Relaxed point defects in Sr2ZnO3 (Immm)

Each is one defect in a periodic cell, named by the atoms that it adds and removes. Nearby atoms may have rearranged, and its site needn't be the most stable one. Unless it was free, the lattice is the bulk crystal's, which may come from another functional.

One O vacancy (O26Sr18Zn9, charge +1, atomic moments summing to 0.5 μB), loosely relaxed in r2SCAN:
53
Lattice="-6.4711 -5.9656 -5.2176 -6.4711 -5.9656 5.2176 -6.4711 5.9656 -5.2176" pbc="T T T"
O -12.942 -1.993 -6.985
O -10.905 0 -6.95
Zn -6.472 -5.965 -5.191
O -6.472 -3.972 -5.196
Sr -14.865 -1.978 -5.231
Sr -11.019 -1.975 -5.234
O -8.534 -2.004 -5.208
O -8.533 2.006 -5.207
Zn -6.471 1.991 -5.216
O -6.472 3.974 -5.197
O -14.864 -7.807 -3.489
O -11.02 -7.81 -3.487
O -14.864 -4.125 -3.477
O -11.02 -4.122 -3.475
Zn -12.942 -3.954 -3.479
Sr -8.419 -3.978 -3.482
Sr -4.523 -3.973 -3.482
O -12.941 -1.988 -3.483
O -10.913 0 -3.483
Sr -8.423 0.002 -3.484
Sr -4.519 0 -3.483
Sr -8.418 3.978 -3.482
Sr -4.523 3.974 -3.482
Zn -6.472 -5.965 -1.771
O -6.471 -3.973 -1.768
O -8.533 -2.004 -1.76
Zn -6.471 -1.99 -1.753
O -4.41 -2.002 -1.757
O -8.535 2.004 -1.757
O -4.408 2.003 -1.754
Sr -14.93 -5.966 -1.663
Sr -10.957 -5.965 -1.668
O -8.51 -5.966 -1.729
Sr -14.866 -1.978 -1.733
Sr -11.018 -1.976 -1.73
O -6.471 -0.001 -1.741
Zn -6.471 1.989 -1.744
Sr -8.459 0 -0.084
Sr -4.487 0 -0.078
Zn -12.942 -7.954 -0.004
O -10.879 -7.968 0.007
O -12.942 -5.963 -0.007
O -10.88 -3.962 0.01
Sr -8.395 -3.985 -0.015
Sr -4.548 -3.989 -0.017
O -10.904 0.001 -0.014
O -2.04 0 -0.019
O -8.499 -5.965 1.734
Zn -6.471 -5.965 1.734
O -6.471 -3.978 1.735
Zn -6.471 -2.012 1.74
Sr -8.394 -3.988 3.485
Sr -4.548 -3.991 3.487

One Zn vacancy (O27Sr18Zn8, charge -1, atomic moments summing to 0.9 μB), loosely relaxed in r2SCAN:
53
Lattice="-6.4711 -5.9656 -5.2176 -6.4711 -5.9656 5.2176 -6.4711 5.9656 -5.2176" pbc="T T T"
Sr -14.857 -1.879 -8.762
Sr -11.027 -1.881 -8.763
O -14.949 -3.951 -6.967
O -10.934 -3.951 -6.967
O -12.942 -1.951 -6.966
Zn -12.942 -0.002 -6.921
O -10.889 -0.002 -6.942
Sr -14.89 -2.011 -5.225
Sr -10.994 -2.013 -5.225
O -8.497 -1.935 -5.22
Zn -6.471 -1.947 -5.217
O -8.497 1.932 -5.218
Zn -6.471 1.947 -5.216
Sr -8.385 -4.09 -3.547
Sr -4.556 -4.089 -3.546
O -14.95 -3.95 -3.47
O -10.934 -3.95 -3.468
O -12.942 -1.952 -3.497
Zn -12.942 -0.004 -3.525
O -10.888 -0.003 -3.497
Sr -8.436 -0.003 -3.45
Sr -4.505 -0.003 -3.451
Zn -12.942 -7.988 -3.425
O -12.942 -5.969 -3.376
Zn -12.942 -3.948 -3.425
O -6.47 -0.002 -1.855
Sr -14.907 -5.967 -1.774
Sr -10.976 -5.969 -1.774
O -8.479 -2.021 -1.752
Zn -6.471 -2.023 -1.803
O -4.463 -2.019 -1.751
Zn -6.47 2.018 -1.801
O -8.524 -5.967 -1.725
O -6.471 -4.019 -1.742
Sr -14.858 -1.882 -1.683
Sr -11.026 -1.88 -1.683
O -12.941 -9.787 -0.005
O -10.915 -7.901 -0.001
O -12.942 -5.965 -0.005
O -10.916 -4.034 -0.001
Sr -8.417 -3.959 -0.004
Sr -4.524 -3.959 -0.006
O -12.942 -2.145 -0.008
O -10.619 -0.003 -0.002
Sr -8.303 -0.003 -0.006
Sr -4.637 -0.002 -0.005
O -2.322 -0.004 -0.004
O -8.524 -5.969 1.721
O -6.471 -4.021 1.729
O -8.479 -2.021 1.746
O -4.464 -2.021 1.746
Sr -8.385 -4.089 3.538
Sr -4.556 -4.09 3.537

One interstitial Sr atom (O27Sr19Zn9, charge +2), loosely relaxed in r2SCAN:
55
Lattice="-6.4711 -5.9656 -5.2176 -6.4711 -5.9656 5.2176 -6.4711 5.9656 -5.2176" pbc="T T T"
Sr -15.085 -2.013 -8.609
O -12.886 -1.869 -7.367
O -14.973 -3.825 -6.804
Zn -12.869 0.017 -6.503
O -10.919 0.02 -6.352
Sr -10.976 -2.173 -5.347
Zn -6.541 -2.007 -5.255
Zn -6.547 2.016 -5.249
Sr -14.905 -1.907 -5.145
O -8.798 -5.949 -4.992
O -8.473 -2.131 -5.029
O -8.468 2.159 -5.026
O -17.174 -5.939 -4.646
Sr -6.658 -5.941 -3.927
O -12.833 -1.897 -3.832
O -13.147 -5.956 -3.718
Zn -12.903 0.017 -3.55
Sr -8.546 0.014 -3.6
O -11.056 -7.834 -3.457
O -11.057 -4.072 -3.455
Zn -13.043 -3.953 -3.521
Sr -4.393 -3.753 -3.52
Sr -4.617 0.016 -3.503
Sr -4.405 3.787 -3.544
Sr -8.624 -3.92 -3.394
O -14.962 -8.116 -3.242
O -14.944 -3.781 -3.237
O -10.967 0.022 -2.659
O -6.425 -4.056 -2.148
O -6.651 0.007 -2.093
Sr -10.933 -9.564 -1.855
Sr -14.985 -5.951 -1.873
Sr -10.95 -2.327 -1.865
Zn -6.55 -2.02 -1.868
Zn -6.543 2.046 -1.859
Sr -11.128 -5.957 -1.764
O -4.543 -1.91 -1.72
Sr -14.885 -1.803 -1.652
O -4.547 1.941 -1.731
O -8.445 -5.951 -1.551
O -8.521 -2.107 -1.593
Zn -11.916 0.017 -0.974
O -12.789 -10.154 -0.391
O -12.788 -1.73 -0.386
O -13.114 -5.961 -0.281
Sr -8.435 0.013 -0.179
Sr -4.502 -3.765 -0.118
Sr -4.718 0.019 -0.055
O -11.022 -7.888 0.037
O -11.039 -4.017 0.021
Sr -8.444 -4.025 0.067
O -6.372 -4.032 1.388
Zn -6.582 -1.989 1.693
O -8.539 -5.953 1.843
Sr -8.417 -4.132 3.556

One interstitial Zn atom (O27Sr18Zn10, charge +2), loosely relaxed in r2SCAN:
55
Lattice="-6.4711 -5.9656 -5.2176 -6.4711 -5.9656 5.2176 -6.4711 5.9656 -5.2176" pbc="T T T"
O -12.987 -1.996 -7.044
O -10.92 -0.022 -6.968
Zn -12.939 -3.956 -6.924
O -15 -3.929 -6.924
Zn -12.941 -0.034 -6.926
Sr -11.173 -1.995 -5.39
O -8.529 2.036 -5.255
Sr -14.896 -5.947 -5.225
Sr -11.024 -5.928 -5.233
Sr -14.996 -1.993 -5.237
O -8.5 -1.997 -5.198
Zn -6.473 -1.997 -5.216
O -6.517 3.97 -5.141
O -12.848 -5.762 -3.481
Sr -8.245 -4.367 -3.48
O -15.086 -3.962 -3.481
Sr -4.565 -3.99 -3.482
Zn -13.101 -3.904 -3.481
O -10.561 -3.67 -3.482
O -12.971 -1.997 -3.481
Zn -9.383 -1.996 -3.483
O -10.555 -0.324 -3.482
Sr -4.566 -0.004 -3.481
Sr -8.244 0.377 -3.481
Sr -8.466 3.975 -3.481
Sr -4.512 3.974 -3.481
O -8.498 -1.996 -1.769
O -4.446 2 -1.753
O -8.53 -6.023 -1.705
Sr -14.896 -5.949 -1.737
Sr -11.023 -5.927 -1.729
O -6.486 -4.018 -1.699
Sr -14.997 -1.995 -1.725
Zn -6.473 -1.997 -1.747
O -4.501 -1.997 -1.724
O -6.487 0.027 -1.699
Sr -11.173 -1.996 -1.575
O -12.958 -9.984 -0.042
O -10.971 -7.961 -0.022
O -12.958 -5.94 -0.043
Zn -12.939 -3.957 -0.04
O -10.918 -3.965 0.009
Sr -8.425 -4.006 -0.008
Sr -4.552 -4.029 -0.012
O -2.058 -0.057 -0.04
Zn -12.941 -0.034 -0.041
O -10.92 -0.024 0.005
Zn -6.636 -6.057 1.736
O -8.617 -5.992 1.738
O -6.378 -4.2 1.737
O -8.345 -1.995 1.734
Zn -6.442 -1.995 1.734
O -4.545 -1.995 1.737
Sr -8.424 -4.003 3.482
Sr -4.553 -4.028 3.487

O in place of one Sr atom (O28Sr17Zn9, charge -2), loosely relaxed in r2SCAN:
54
Lattice="-6.4711 -5.9656 -5.2176 -6.4711 -5.9656 5.2176 -6.4711 5.9656 -5.2176" pbc="T T T"
Sr -10.887 -1.927 -8.745
O -10.915 -3.956 -6.972
O -10.843 0.006 -6.998
O -12.899 -1.945 -6.946
Zn -12.906 0.003 -6.933
Sr -10.97 -1.99 -5.256
O -17.61 -5.679 -5.169
O -6.509 -3.985 -5.151
Sr -14.855 -2.026 -5.235
O -8.51 -1.999 -5.249
Zn -6.505 -1.985 -5.2
O -6.462 -0.005 -5.167
O -8.466 2.03 -5.233
Zn -6.47 1.987 -5.217
O -12.906 -1.974 -3.56
Zn -12.964 -7.936 -3.457
Zn -13.004 -4.012 -3.503
O -10.914 -3.981 -3.547
Sr -8.432 -4.023 -3.497
Zn -12.91 -0.009 -3.504
O -10.861 -0.014 -3.483
Sr -4.518 0.012 -3.488
Sr -8.407 3.999 -3.502
Sr -4.471 -3.941 -3.425
O -14.905 -8.119 -3.294
O -12.855 -5.961 -3.296
O -14.969 -3.836 -3.339
Sr -8.4 -0.019 -3.317
O -8.425 -2.178 -1.971
O -6.387 0.009 -1.859
O -8.478 2.144 -1.916
Sr -14.858 -5.973 -1.843
O -8.509 -5.964 -1.773
Sr -14.879 -1.972 -1.751
Sr -10.939 -2.031 -1.815
Zn -6.506 1.979 -1.763
Sr -10.989 -5.966 -1.713
Zn -6.494 -1.969 -1.741
O -4.437 -1.995 -1.735
O -6.402 -4.021 -1.601
O -9.952 -0.59 -0.156
O -10.906 -7.976 -0.022
O -10.897 -3.984 -0.023
Sr -4.483 -3.987 0.03
Sr -8.378 -3.91 0.007
O -12.883 -1.952 -0.044
Sr -4.64 -0.005 -0.001
O -2.129 -0.024 -0.03
Zn -0.164 -0.003 -0.017
O -8.499 -5.967 1.714
O -4.438 -1.997 1.711
O -6.401 -4.022 1.764
Sr -8.419 -3.993 3.488
Sr -4.449 -3.988 3.48

O in place of one Sr atom (O28Sr17Zn9, charge -4), loosely relaxed in r2SCAN:
54
Lattice="-6.4711 -5.9656 -5.2176 -6.4711 -5.9656 5.2176 -6.4711 5.9656 -5.2176" pbc="T T T"
O -12.97 -2.012 -7.287
Zn -12.964 -0.092 -7.003
O -10.942 -0.087 -6.971
O -8.534 -2.006 -5.257
O -8.621 1.909 -5.252
Sr -11.286 -5.732 -5.223
O -6.5 -3.941 -5.155
O -12.89 -3.822 -5.215
Sr -14.829 -2.227 -5.216
Sr -11.101 -2.202 -5.232
Zn -6.491 -1.971 -5.216
O -6.477 -0.001 -5.187
Zn -6.552 1.928 -5.216
O -6.543 3.837 -5.174
O -10.943 -0.116 -3.574
Zn -12.997 -7.903 -3.48
Sr -4.578 -4.062 -3.477
Sr -8.37 -4.015 -3.458
Sr -4.496 0.008 -3.508
Sr -4.496 3.914 -3.528
Sr -8.518 3.973 -3.546
Zn -13.176 -4.043 -3.381
O -10.701 -4.012 -3.35
Zn -12.953 -0.105 -3.423
Sr -8.489 -0.048 -3.445
O -15.197 -3.878 -3.222
O -12.921 -5.958 -3.083
O -12.964 -2.022 -3.075
O -6.444 0.011 -2.099
O -8.735 2.085 -2.044
O -8.459 -2.121 -1.859
O -4.219 1.95 -1.902
Sr -14.97 -6.012 -1.79
Zn -6.527 -1.938 -1.751
Zn -6.738 1.922 -1.827
Sr -10.966 -5.952 -1.704
O -8.508 -6.038 -1.731
O -6.457 -4.071 -1.68
Sr -10.947 -2.056 -1.688
Sr -14.993 -2.015 -1.675
O -4.548 -1.997 -1.716
O -10.904 -8.009 -0.048
O -10.842 -4.017 -0.017
Sr -8.364 -4.006 0.013
Sr -4.591 -4.027 0.025
Zn -0.089 -0.079 -0.014
O -11.128 -0.047 -0.045
O -2.042 -0.001 -0.039
O -8.488 -6.054 1.618
O -4.557 -1.963 1.598
O -6.446 -4.075 1.823
O -8.456 -2.121 1.788
Sr -4.572 -4.075 3.515
Sr -8.364 -3.984 3.482

O in place of one Sr atom (O28Sr17Zn9, charge -1, atomic moments summing to 0.9 μB), loosely relaxed in r2SCAN:
54
Lattice="-6.4711 -5.9656 -5.2176 -6.4711 -5.9656 5.2176 -6.4711 5.9656 -5.2176" pbc="T T T"
O -10.921 -3.953 -6.97
O -12.9 -1.947 -6.953
O -10.871 0.006 -6.974
Zn -12.909 0.002 -6.943
Sr -11.113 -5.962 -5.218
O -17.527 -5.698 -5.156
O -6.476 -4.023 -5.187
Sr -14.855 -2.042 -5.24
Sr -10.969 -2.001 -5.25
O -8.494 -2.018 -5.248
Zn -6.5 -1.989 -5.209
O -6.467 -0.006 -5.169
O -8.462 2.034 -5.232
Zn -6.478 1.984 -5.218
O -12.909 -1.965 -3.557
Zn -12.961 -7.925 -3.469
Zn -13.006 -4.014 -3.5
O -10.928 -3.97 -3.528
Sr -8.423 -4.02 -3.505
Zn -12.916 -0.006 -3.5
O -10.902 -0.002 -3.457
Sr -4.519 0.015 -3.488
Sr -8.407 3.998 -3.502
Sr -4.442 3.996 -3.505
Sr -4.471 -3.928 -3.427
O -14.898 -8.109 -3.314
O -12.854 -5.959 -3.279
O -14.964 -3.836 -3.341
Sr -8.411 -0.017 -3.316
O -8.435 -2.175 -1.954
O -6.387 0.006 -1.879
O -8.479 2.14 -1.916
Sr -14.871 -5.968 -1.844
Sr -10.944 -2.043 -1.809
Zn -6.512 1.973 -1.763
Sr -10.924 -9.928 -1.746
Sr -10.984 -5.971 -1.712
O -8.486 -5.961 -1.749
O -6.412 -4.015 -1.653
Sr -14.882 -1.975 -1.743
Zn -6.501 -1.962 -1.746
O -4.449 -1.995 -1.731
O -9.898 -0.6 -0.116
O -10.916 -7.973 -0.013
O -10.917 -3.98 -0.024
Sr -4.483 -3.972 0.011
Sr -8.386 -3.9 -0.003
O -12.869 -1.923 -0.046
O -2.13 -0.02 -0.025
Zn -0.154 -0.002 -0.019
O -8.474 -5.967 1.722
O -6.418 -4.017 1.732
O -4.45 -2.002 1.71
Sr -8.423 -3.999 3.488

O in place of one Zn atom (O28Sr18Zn8, charge -2), loosely relaxed in r2SCAN:
54
Lattice="-6.4711 -5.9656 -5.2176 -6.4711 -5.9656 5.2176 -6.4711 5.9656 -5.2176" pbc="T T T"
Sr -11.026 -1.891 -8.674
O -10.962 -0.005 -6.973
O -12.951 -1.999 -6.753
O -8.618 -1.9 -5.298
O -8.619 1.885 -5.295
O -17.08 -5.97 -5.165
Sr -14.774 -5.972 -5.164
Sr -14.883 -2.055 -5.196
Sr -11.056 -1.952 -5.12
Zn -6.43 -1.899 -5.118
Zn -6.43 1.893 -5.122
O -6.472 -0.003 -4.991
O -6.474 -3.732 -4.892
O -6.479 3.727 -4.901
O -10.885 -4.041 -3.702
O -14.943 -4.002 -3.546
Sr -8.393 -3.931 -3.471
Sr -4.447 -0.003 -3.492
Sr -8.395 3.919 -3.471
Zn -12.895 -7.94 -3.444
Sr -4.546 -4.08 -3.45
Zn -12.891 -4 -3.445
O -10.991 -0.004 -3.421
Sr -8.479 -0.005 -3.417
O -12.936 -2.048 -3.311
O -12.927 -5.972 -3.226
O -8.474 -5.971 -1.992
O -4.424 -2.004 -1.895
O -4.425 1.996 -1.892
Sr -10.921 -5.97 -1.772
O -8.489 -1.988 -1.838
Zn -6.44 -2.001 -1.776
O -8.486 1.977 -1.834
Zn -6.439 1.99 -1.775
Sr -14.844 -9.815 -1.691
Sr -14.923 -5.97 -1.698
Zn -6.512 -5.97 -1.715
Sr -14.843 -2.126 -1.683
O -6.429 -0.006 -1.611
Sr -11.151 -10.111 -1.522
O -6.477 -3.976 -1.534
Sr -11.149 -1.83 -1.526
O -2.067 -0.001 -0.36
O -10.826 -7.904 -0.192
O -10.826 -4.034 -0.193
Sr -4.502 -0.007 -0.074
Sr -8.41 -3.918 0.019
Sr -4.583 -4.018 0.1
O -8.53 -5.969 1.404
O -4.415 -1.93 1.516
O -8.481 -1.973 1.673
Zn -6.62 -5.97 1.921
O -6.462 -3.925 1.909
O -7.25 -5.968 4.061

O in place of one Zn atom (O28Sr18Zn8, charge -4), relaxed in r2SCAN:
54
Lattice="-6.4711 -5.9656 -5.2176 -6.4711 -5.9656 5.2176 -6.4711 5.9656 -5.2176" pbc="T T T"
Sr -14.694 -1.732 -8.861
Sr -11.187 -1.73 -8.861
O -12.94 -0.008 -8.832
Zn -12.945 -0.007 -6.945
O -12.941 -2.019 -6.78
O -10.793 -0.006 -6.81
Sr -14.894 -2.013 -5.237
Sr -10.989 -2.012 -5.236
O -8.553 -1.952 -5.172
O -8.554 1.944 -5.176
Sr -8.219 -4.246 -3.645
Sr -4.721 -4.246 -3.644
O -14.956 -7.953 -3.461
O -10.924 -7.952 -3.46
O -14.953 -3.987 -3.464
O -10.929 -3.988 -3.464
O -12.941 -1.961 -3.532
Zn -12.941 -0.004 -3.543
O -10.898 -0.004 -3.475
Sr -8.429 -0.003 -3.517
Sr -4.51 -0.004 -3.515
Zn -12.94 -7.99 -3.427
O -12.94 -5.973 -3.448
Zn -12.941 -3.95 -3.428
O -6.47 -0.004 -1.917
Sr -14.901 -5.969 -1.77
Sr -10.979 -5.968 -1.768
O -8.473 -1.992 -1.764
Zn -6.47 -2.027 -1.812
O -4.467 -1.994 -1.764
O -8.471 1.988 -1.769
Zn -6.47 2.019 -1.811
O -4.469 1.988 -1.768
Sr -14.897 -1.928 -1.748
Sr -10.986 -1.932 -1.748
O -8.616 -5.971 -1.591
O -6.47 -3.955 -1.573
O -12.941 -9.766 -0.298
O -12.941 -2.174 -0.289
O -10.527 -0.002 -0.151
O -2.411 -0.003 -0.151
Zn -12.941 -7.913 -0.073
O -12.94 -5.968 -0.094
Zn -12.942 -4.025 -0.075
O -10.858 -7.919 0.046
O -10.858 -4.021 0.043
Sr -8.425 -3.961 -0.026
Sr -4.516 -3.961 -0.025
Sr -8.272 -0.005 -0.047
Sr -4.667 -0.006 -0.05
O -8.512 -5.97 1.74
O -6.47 -4.011 1.674
Sr -8.425 -4.042 3.463
Sr -4.515 -4.041 3.463

O in place of one Zn atom (O28Sr18Zn8, charge -3, atomic moments summing to 0.9 μB), loosely relaxed in r2SCAN:
54
Lattice="-6.4711 -5.9656 -5.2176 -6.4711 -5.9656 5.2176 -6.4711 5.9656 -5.2176" pbc="T T T"
O -12.941 -0.009 -8.856
Sr -14.758 -1.788 -8.838
Sr -11.124 -1.79 -8.836
Zn -12.94 -0.008 -6.932
O -10.834 -0.006 -6.856
O -12.941 -1.978 -6.834
Sr -14.887 -2.014 -5.232
Sr -10.994 -2.015 -5.233
O -8.561 -1.957 -5.194
O -8.554 1.95 -5.199
Sr -8.283 -4.19 -3.629
Sr -4.656 -4.189 -3.627
O -14.953 -3.976 -3.477
O -10.929 -3.976 -3.477
O -12.94 -1.958 -3.509
Zn -12.94 -0.004 -3.53
O -10.893 -0.004 -3.486
Sr -8.421 -0.004 -3.514
Sr -4.518 -0.004 -3.515
Zn -12.941 -7.989 -3.446
O -12.941 -5.972 -3.439
Zn -12.941 -3.951 -3.433
O -6.47 -0.004 -1.893
Sr -14.905 -5.971 -1.772
Sr -10.977 -5.971 -1.772
O -8.463 -2.014 -1.775
Zn -6.47 -2.03 -1.815
O -4.477 -2.015 -1.776
O -8.462 2.009 -1.78
Zn -6.47 2.024 -1.815
O -4.478 2.008 -1.781
Sr -14.884 -1.924 -1.729
Sr -10.998 -1.924 -1.728
O -8.575 -5.972 -1.641
O -6.47 -3.998 -1.647
O -12.941 -9.787 -0.221
O -12.94 -2.144 -0.194
Zn -12.941 -7.918 -0.07
O -12.941 -5.969 -0.083
Zn -12.942 -4.018 -0.068
O -10.55 -0.002 -0.119
O -2.39 -0.002 -0.123
O -10.85 -7.922 0.023
O -10.857 -4.016 0.018
Sr -8.42 -3.961 -0.027
Sr -4.52 -3.961 -0.028
Sr -8.28 -0.004 -0.042
Sr -4.659 -0.004 -0.042
O -8.517 -5.969 1.731
O -6.47 -4.015 1.681
O -8.485 -1.999 1.74
O -4.455 -2 1.74
Sr -8.415 -4.046 3.476
Sr -4.526 -4.047 3.477

O in place of one Zn atom (O28Sr18Zn8, charge +1, atomic moments summing to 0.9 μB), loosely relaxed in r2SCAN:
54
Lattice="-6.4711 -5.9656 -5.2176 -6.4711 -5.9656 5.2176 -6.4711 5.9656 -5.2176" pbc="T T T"
Sr -11.046 -1.864 -8.785
O -10.917 -3.97 -6.954
O -10.932 -0.001 -6.959
O -12.937 -1.957 -6.946
O -6.516 -3.821 -5.215
Sr -14.895 -2.027 -5.23
Sr -10.988 -2.004 -5.226
O -8.477 -1.938 -5.229
O -8.475 1.931 -5.222
O -6.516 3.815 -5.232
Sr -4.571 -4.105 -3.563
Zn -12.917 -7.978 -3.453
Zn -12.916 -3.958 -3.453
O -10.92 -3.961 -3.486
Sr -8.371 -3.987 -3.488
O -14.922 -3.942 -3.453
O -12.942 -1.958 -3.52
O -10.933 -0.003 -3.488
Sr -8.417 -0.006 -3.462
Sr -4.518 -0.005 -3.46
Sr -8.366 3.978 -3.489
O -12.922 -5.964 -3.435
Sr -14.887 -5.968 -1.77
Sr -10.992 -5.969 -1.77
O -8.454 -2.034 -1.781
Zn -6.447 -2.018 -1.779
O -6.45 -0.017 -1.795
O -8.447 2.014 -1.778
Zn -6.441 2.003 -1.778
O -8.496 -5.968 -1.746
Zn -6.482 -5.97 -1.734
O -6.471 -4.015 -1.711
Sr -14.84 -1.988 -1.746
O -4.448 -2.018 -1.748
Sr -11.044 -1.87 -1.671
O -10.956 -7.951 -0.01
Zn -12.941 -7.899 -0.003
O -12.929 -5.969 -0.004
Zn -12.939 -4.038 -0.005
O -10.956 -3.987 -0.003
Sr -4.515 -3.969 -0.003
Sr -8.425 -3.947 -0.001
O -10.614 -0.004 -0.008
Sr -8.304 -0.005 -0.005
Sr -4.643 -0.006 -0.007
O -2.263 -0.005 -0.009
O -0.826 -0.006 -0.006
O -8.495 -5.969 1.729
Zn -6.482 -5.969 1.716
O -6.467 -4.016 1.716
O -4.448 -2.004 1.723
O -8.452 -2.026 1.765
Sr -8.365 -3.985 3.477
Sr -4.575 -4.107 3.555

Sr in place of one O atom (O26Sr19Zn9, charge +2), relaxed in r2SCAN:
54
Lattice="-6.4711 -5.9656 -5.2176 -6.4711 -5.9656 5.2176 -6.4711 5.9656 -5.2176" pbc="T T T"
Sr -14.909 -1.931 -8.63
Zn -12.867 -0.005 -7.359
O -13 -2.157 -6.959
O -15.193 -4.159 -6.795
O -10.881 -0.003 -6.727
Sr -11.023 -2.064 -5.306
O -6.554 0 -5.251
Sr -14.543 -5.969 -5.17
O -8.593 -5.973 -5.173
Sr -14.86 -1.958 -5.219
Zn -6.471 -1.986 -5.199
Zn -6.471 1.986 -5.2
O -8.386 -2.168 -5.108
O -8.39 2.161 -5.11
Zn -6.739 -5.976 -4.578
O -10.912 -4.128 -3.61
Zn -13.033 -4.01 -3.552
O -12.913 -2.071 -3.629
O -15.061 -7.885 -3.491
O -15.063 -4.053 -3.491
Sr -8.45 -0.003 -3.471
Sr -4.484 -0.003 -3.494
O -12.95 -5.967 -3.423
Sr -8.435 -4.047 -3.413
Sr -4.551 -3.782 -3.39
Zn -12.918 -0.003 -3.447
Sr -4.549 3.773 -3.387
O -10.981 -0.005 -3.103
Sr -11.004 -9.444 -2.012
Sr -11.003 -2.499 -2.013
O -4.368 -1.955 -1.779
O -6.47 -0.004 -1.836
O -4.367 1.946 -1.778
Sr -14.906 -5.969 -1.727
Sr -11.057 -5.969 -1.74
O -6.529 -3.815 -1.741
Sr -14.773 -1.905 -1.707
Zn -6.478 -1.936 -1.748
Zn -6.48 1.929 -1.748
O -8.592 -5.97 -1.627
O -8.724 -1.814 -1.576
Sr -10.864 -0.007 -0.768
O -12.551 -10.276 -0.324
O -12.552 -1.677 -0.322
Sr -4.553 -3.909 -0.087
Sr -4.488 -0.004 -0.055
O -10.99 -7.931 0.014
O -10.986 -4.009 0.016
Sr -8.388 -4.016 -0.003
O -6.442 -3.902 1.589
O -4.445 -1.844 1.611
Zn -6.561 -1.96 1.666
O -8.418 -5.97 1.798
Sr -8.3 -4.07 3.513

Sr in place of one O atom (O26Sr19Zn9, charge +4), loosely relaxed in r2SCAN:
54
Lattice="-6.4711 -5.9656 -5.2176 -6.4711 -5.9656 5.2176 -6.4711 5.9656 -5.2176" pbc="T T T"
Sr -14.899 -1.946 -8.688
O -13.014 -2.122 -7.02
O -11.01 -0.003 -6.91
O -15.187 -4.171 -6.782
Sr -11.029 -2.102 -5.282
O -8.677 -5.97 -5.171
Zn -6.861 -5.976 -5.193
O -8.371 -2.185 -5.176
Sr -14.88 -2.016 -5.223
Zn -6.468 -1.937 -5.176
O -6.565 0.001 -5.193
Zn -6.467 1.941 -5.178
O -8.376 2.178 -5.175
Sr -14.423 -5.97 -5.13
O -10.892 -4.107 -3.607
O -12.93 -2.079 -3.614
O -15.044 -7.875 -3.499
Zn -13.004 -7.924 -3.503
O -15.045 -4.062 -3.5
Zn -13.004 -4.015 -3.505
Sr -8.422 -4.029 -3.474
Sr -8.449 -0.002 -3.455
Sr -4.498 -0.001 -3.484
Sr -4.537 -3.794 -3.359
Zn -12.939 -0.007 -3.409
Sr -4.535 3.786 -3.359
O -12.922 -5.968 -3.307
O -10.998 -0.005 -3.055
Sr -11.037 -9.458 -1.979
Sr -11.033 -2.482 -1.984
O -6.463 -0.003 -1.852
O -6.543 -3.852 -1.801
Sr -14.87 -1.99 -1.795
O -4.401 -1.966 -1.76
Zn -6.505 -1.946 -1.79
Zn -6.506 1.938 -1.79
O -4.398 1.961 -1.76
Sr -14.91 -5.967 -1.716
Sr -11.008 -5.969 -1.731
O -8.446 -5.969 -1.716
Zn -6.489 -5.97 -1.731
O -8.714 -1.803 -1.565
Sr -10.63 -0.009 -0.74
O -12.421 -10.347 -0.119
Sr -4.56 -3.871 -0.064
O -12.429 -1.61 -0.123
Sr -4.533 -0.003 -0.053
O -11.002 -7.932 0
O -10.996 -4.007 -0.002
Sr -8.408 -3.957 -0.004
O -6.46 -3.896 1.607
O -4.423 -1.866 1.613
O -8.433 -5.971 1.795
Sr -8.396 -3.987 3.423

Sr in place of one O atom (O26Sr19Zn9, charge -4), loosely relaxed in r2SCAN:
54
Lattice="-6.4711 -5.9656 -5.2176 -6.4711 -5.9656 5.2176 -6.4711 5.9656 -5.2176" pbc="T T T"
Zn -12.868 -0.001 -7.448
O -12.979 -2.132 -7.042
O -10.939 -0.003 -6.815
Zn -12.724 -4.059 -6.464
Sr -10.878 -5.964 -5.196
O -8.533 -5.966 -5.159
Zn -6.55 -5.965 -5.206
Sr -14.779 -1.995 -5.222
Sr -11.08 -1.901 -5.193
O -6.511 -0.003 -5.229
Sr -14.528 -5.974 -5.062
O -8.626 -1.937 -5.132
Zn -6.585 -1.861 -5.119
O -8.628 1.93 -5.126
Zn -6.589 1.854 -5.119
Zn -12.872 -4.042 -3.986
O -10.727 -7.807 -3.482
O -10.726 -4.131 -3.481
Sr -8.327 -3.982 -3.484
O -12.955 -2.098 -3.474
O -10.916 -0.002 -3.527
Sr -8.399 -0.003 -3.494
Sr -8.328 3.982 -3.487
O -15.182 -7.864 -3.442
O -15.169 -4.072 -3.432
Sr -4.606 -3.758 -3.428
Sr -4.458 -0.001 -3.438
Sr -4.613 3.751 -3.427
O -12.924 -5.972 -3.188
O -6.509 -0.003 -2.016
Sr -11.263 -9.307 -1.814
Sr -14.947 -5.972 -1.779
O -6.504 -3.839 -1.825
Sr -11.267 -2.634 -1.817
O -4.255 -1.948 -1.775
O -4.255 1.946 -1.773
Sr -14.807 -9.898 -1.747
Sr -10.948 -5.971 -1.723
O -8.435 -5.967 -1.726
Sr -14.806 -2.037 -1.747
O -9.037 -1.828 -1.6
O -9.036 1.814 -1.588
Zn -6.25 -1.913 -1.251
Sr -10.422 -0.005 -1.267
O -12.915 -9.679 0.019
O -10.81 -7.799 0.045
O -10.813 -4.138 0.045
Sr -4.608 -4.074 0.024
Sr -8.308 -3.972 -0.002
O -12.917 -2.259 0.013
Zn -6.385 -1.931 1.229
O -8.468 -5.968 1.741
O -6.485 -3.873 1.745
Zn -6.484 -5.967 2.355
